Relaxed point defects in LaCuAl3 (P21/m)

Each is one defect in a periodic cell, named by the atoms that it adds and removes. Nearby atoms may have rearranged, and its site needn't be the most stable one. Unless it was free, the lattice is the bulk crystal's, which may come from another functional.

One interstitial H atom (Al60Cu20HLa20), relaxed in r2SCAN with the lattice free:
101
Lattice="4.3216 4.296 0.0002 -4.3216 4.296 -0.0002 -4.3184 0 52.921" pbc="T T T"
La -3.241 5.276 1.367
La 1.081 5.459 1.367
Al -1.02 3.219 2.225
Al -1.139 7.515 2.226
Al -1.08 1.072 3.93
Al -3.24 3.219 3.909
Al 1.081 3.219 3.949
Al -1.08 5.367 3.93
Cu -3.24 5.353 5.133
Cu 1.081 5.381 5.133
La -1.079 3.219 6.592
La -1.081 7.515 6.591
Al -3.241 5.366 7.563
Al 1.081 5.368 7.564
Al -1.08 1.071 9.226
Al -3.24 3.219 9.232
Al 1.081 3.219 9.228
Al -1.08 5.367 9.226
Cu -1.079 3.219 10.435
Cu -1.079 7.515 10.435
La -3.241 5.367 11.882
La 1.081 5.367 11.882
Al -1.08 3.219 12.865
Al -1.08 7.515 12.864
Al -1.081 1.071 14.522
Al -3.241 3.219 14.518
Al 1.081 3.219 14.518
Al -1.081 5.367 14.522
Cu -3.243 5.367 15.733
Cu 1.079 5.367 15.733
La -1.082 3.219 17.158
La -1.082 7.515 17.158
Al -3.242 5.368 18.151
Al 1.079 5.367 18.151
Al -1.084 1.071 19.809
Al -3.248 3.219 19.814
Al 1.074 3.219 19.815
Al -1.084 5.367 19.809
Cu -1.089 3.219 21.025
Cu -1.089 7.515 21.026
La -3.245 5.367 22.466
La 1.076 5.367 22.466
Al -1.047 3.219 23.435
Al -1.047 7.515 23.435
Al -1.272 1.071 25.048
Al -3.159 3.219 25.026
Al 1.162 3.219 25.026
Al -1.272 5.367 25.048
Cu -3.482 5.367 26.35
Cu 0.84 5.367 26.35
Cu -5.155 3.219 26.562
Cu -0.834 3.219 26.562
Al -3.043 3.219 27.864
Al -5.477 5.367 27.886
Al -1.155 5.367 27.886
Al -3.043 7.515 27.864
Al -3.267 1.071 29.477
Al -3.267 5.367 29.477
La -5.391 3.219 30.446
La -1.07 3.219 30.446
Cu -3.226 1.071 31.886
Cu -3.226 5.367 31.886
Al -3.231 3.219 33.103
Al -5.389 5.367 33.097
Al -1.067 5.367 33.097
Al -3.231 7.515 33.104
Al -5.394 3.219 34.761
Al -1.072 3.219 34.761
La -3.233 1.071 35.754
La -3.233 5.367 35.754
Cu -5.393 3.219 37.179
Cu -1.072 3.219 37.179
Al -3.233 3.219 38.391
Al -5.395 5.367 38.394
Al -1.073 5.367 38.394
Al -3.233 7.515 38.39
Al -3.235 1.071 40.047
Al -3.235 5.368 40.047
La -5.395 3.219 41.03
La -1.074 3.219 41.03
Cu -3.235 1.071 42.477
Cu -3.235 5.367 42.477
Al -3.234 3.219 43.688
Al -5.396 5.368 43.681
Al -1.074 5.367 43.681
Al -3.235 7.515 43.684
Al -5.396 3.219 45.348
Al -1.073 3.219 45.349
La -3.235 1.072 46.321
La -3.235 5.367 46.321
Cu -5.411 3.219 47.778
Cu -1.059 3.219 47.779
Al -3.235 3.219 48.957
Al -5.396 5.367 48.985
Al -1.074 5.367 48.985
Al -3.235 7.515 49.001
Al -3.235 1.133 50.686
Al -3.235 5.305 50.686
La -5.491 3.219 51.545
La -0.979 3.219 51.546
H -7.557 3.219 52.91
